Relaxed structures from a DFT study of Ge on Si's site next to Zn on Si's site in Si (Fd-3m)

They can include metastable forms, forms that only their symmetry keeps from distorting, and reference structures, such as a clean host or a free molecule. Many lattices were held, and may come from another functional. Learned potentials proposed many of the starting structures, and made any amorphous part.

A supercell with the defect (1 Ge, 214 Si and 1 Zn atoms, charge -2), relaxed in r2SCAN:
216
Lattice="16.3327 0 0 0 0 16.3327 0 -16.3327 0" pbc="T T T"
Si 0.68 -15.654 0.681
Si 6.124 -15.652 0.682
Si 11.57 -15.652 0.681
Si 3.402 -12.931 0.681
Si 8.846 -12.931 0.681
Si 14.291 -12.931 0.681
Si 0.681 -10.208 0.681
Si 6.124 -10.208 0.681
Si 11.57 -10.208 0.68
Si 3.402 -7.485 0.681
Si 8.847 -7.485 0.68
Si 14.291 -7.485 0.68
Si 0.681 -4.762 0.68
Si 6.123 -4.764 0.682
Si 11.57 -4.763 0.679
Si 3.401 -2.042 0.681
Si 8.846 -2.041 0.681
Si 14.292 -2.042 0.68
Si 4.762 -14.293 2.043
Si 10.209 -14.291 2.042
Si 15.652 -14.292 2.043
Si 2.041 -11.565 2.038
Si 7.485 -11.57 2.042
Si 12.93 -11.57 2.042
Si 15.652 -8.852 2.035
Si 4.763 -8.846 2.043
Si 10.209 -8.846 2.042
Si 2.042 -6.123 2.043
Si 7.485 -6.124 2.042
Si 12.931 -6.123 2.041
Si 4.763 -3.403 2.044
Si 10.203 -3.403 2.036
Si 15.653 -3.401 2.044
Si 2.04 -0.682 2.046
Si 7.49 -0.681 2.037
Si 12.931 -0.68 2.043
Si 3.402 -15.653 3.408
Si 8.845 -15.652 3.403
Si 14.299 -15.661 3.412
Si 0.683 -12.922 3.395
Si 6.123 -12.932 3.405
Si 11.571 -12.932 3.405
Si 3.402 -10.208 3.405
Si 8.846 -10.208 3.404
Si 14.291 -10.208 3.403
Si 0.678 -7.498 3.391
Si 6.122 -7.483 3.406
Si 11.569 -7.485 3.403
Si 3.393 -4.755 3.413
Si 8.846 -4.764 3.404
Si 14.29 -4.765 3.405
Si 0.679 -2.042 3.413
Si 6.134 -2.038 3.393
Si 11.558 -2.044 3.392
Si 15.662 -6.139 4.748
Si 2.03 -14.283 4.755
Si 7.484 -14.293 4.766
Si 12.933 -14.293 4.766
Si 4.761 -11.571 4.766
Si 10.209 -11.57 4.764
Si 15.652 -11.568 4.762
Si 2.042 -8.845 4.765
Si 7.484 -8.846 4.764
Si 12.931 -8.846 4.764
Si 4.76 -6.121 4.767
Si 10.209 -6.123 4.765
Si 2.037 -3.399 4.786
Si 7.484 -3.403 4.765
Si 12.919 -3.393 4.751
Si 4.775 -0.692 4.753
Si 10.207 -0.68 4.762
Si 15.654 -0.684 4.784
Si 0.71 -15.655 6.128
Si 6.119 -15.653 6.125
Si 11.572 -15.659 6.128
Si 3.402 -12.935 6.126
Si 8.846 -12.931 6.125
Si 14.297 -12.934 6.128
Si 0.68 -10.208 6.126
Si 6.123 -10.208 6.125
Si 11.569 -10.208 6.125
Si 3.394 -7.476 6.134
Si 8.846 -7.485 6.125
Si 14.29 -7.483 6.124
Si 0.645 -4.769 6.12
Si 6.115 -4.755 6.134
Si 11.572 -4.764 6.124
Si 14.288 -2.074 6.124
Si 3.402 -2.009 6.125
Si 8.846 -2.042 6.126
Si 4.772 -14.283 7.497
Si 10.209 -14.291 7.485
Si 15.653 -14.305 7.484
Si 2.04 -11.573 7.488
Si 7.489 -11.565 7.486
Si 12.931 -11.569 7.485
Si 10.203 -8.851 7.486
Si 4.762 -8.845 7.485
Si 15.654 -8.842 7.486
Si 2.038 -6.102 7.489
Si 7.484 -6.123 7.485
Si 12.92 -6.134 7.495
Si 4.741 -3.399 7.49
Si 10.212 -3.4 7.487
Si 15.654 -3.403 7.48
Si 2.04 -0.684 7.487
Si 7.481 -0.682 7.487
Si 12.944 -0.681 7.483
Si 3.399 -15.655 8.817
Si 8.846 -15.654 8.847
Si 0.679 -12.94 8.848
Si 6.133 -12.922 8.844
Si 11.556 -12.917 8.849
Si 3.401 -10.208 8.847
Si 8.846 -10.208 8.846
Si 14.292 -10.207 8.847
Si 0.681 -7.476 8.846
Si 6.137 -7.498 8.849
Si 11.559 -7.495 8.842
Si 8.847 -4.762 8.847
Si 14.293 -4.761 8.812
Zn 0.722 -2.092 8.806
Si 6.114 -2.042 8.848
Si 11.578 -2.041 8.847
Si 14.275 -15.636 8.862
Si 3.407 -4.769 8.882
Si 2.043 -14.305 10.207
Si 7.484 -14.292 10.208
Si 12.916 -14.275 10.196
Si 4.765 -11.568 10.208
Si 10.202 -11.562 10.208
Si 15.654 -11.571 10.206
Si 7.492 -8.852 10.208
Si 2.041 -8.842 10.206
Si 12.932 -8.843 10.207
Si 4.779 -6.139 10.198
Si 10.209 -6.125 10.207
Si 15.658 -6.1 10.202
Si 2.049 -3.404 10.206
Si 7.483 -3.401 10.206
Si 12.948 -3.402 10.204
Si 4.743 -0.684 10.205
Si 10.212 -0.681 10.206
Ge 15.681 -0.704 10.178
Si 6.115 -15.661 11.561
Si 11.573 -15.652 11.569
Si 0.665 -15.636 11.585
Si 3.399 -12.934 11.563
Si 8.846 -12.931 11.569
Si 14.291 -12.933 11.569
Si 0.681 -10.207 11.568
Si 6.125 -10.208 11.569
Si 11.571 -10.206 11.568
Si 3.403 -7.483 11.57
Si 8.847 -7.485 11.569
Si 14.301 -7.474 11.559
Si 0.715 -4.761 11.567
Si 6.122 -4.765 11.57
Si 11.575 -4.758 11.56
Si 3.404 -2.074 11.572
Si 8.847 -2.041 11.568
Si 14.278 -2.024 11.581
Si 4.762 -14.293 12.927
Si 10.21 -14.292 12.928
Si 15.663 -14.275 12.944
Si 2.043 -11.569 12.929
Si 7.485 -11.57 12.93
Si 12.932 -11.569 12.928
Si 4.763 -8.846 12.929
Si 10.21 -8.845 12.929
Si 15.653 -8.843 12.928
Si 2.032 -6.134 12.94
Si 7.486 -6.123 12.929
Si 12.935 -6.12 12.925
Si 4.776 -3.393 12.942
Si 10.211 -3.402 12.928
Si 15.656 -3.402 12.912
Si 2.044 -0.681 12.915
Si 7.484 -0.68 12.929
Si 12.918 -0.691 12.942
Si 3.399 -15.659 14.288
Si 8.846 -15.652 14.29
Si 14.291 -15.652 14.287
Si 0.678 -12.917 14.304
Si 6.123 -12.932 14.289
Si 11.57 -12.931 14.29
Si 3.403 -10.208 14.291
Si 8.847 -10.208 14.29
Si 14.292 -10.206 14.289
Si 0.685 -7.495 14.301
Si 6.124 -7.485 14.29
Si 11.572 -7.483 14.288
Si 3.403 -4.764 14.288
Si 8.848 -4.763 14.29
Si 14.3 -4.758 14.284
Si 0.681 -2.041 14.282
Si 6.135 -2.044 14.302
Si 11.557 -2.037 14.303
Si 12.931 -8.845 15.65
Si 2.041 -3.4 15.648
Si 12.932 -3.402 15.649
Si 15.654 -0.681 15.648
Si 2.042 -14.291 15.651
Si 7.485 -14.291 15.651
Si 12.932 -14.292 15.65
Si 4.763 -11.57 15.651
Si 10.209 -11.569 15.651
Si 15.652 -11.562 15.658
Si 2.042 -8.851 15.657
Si 7.486 -8.846 15.651
Si 4.763 -6.123 15.651
Si 10.21 -6.124 15.65
Si 15.653 -6.125 15.651
Si 7.491 -3.403 15.657
Si 4.765 -0.68 15.653
Si 10.202 -0.681 15.658
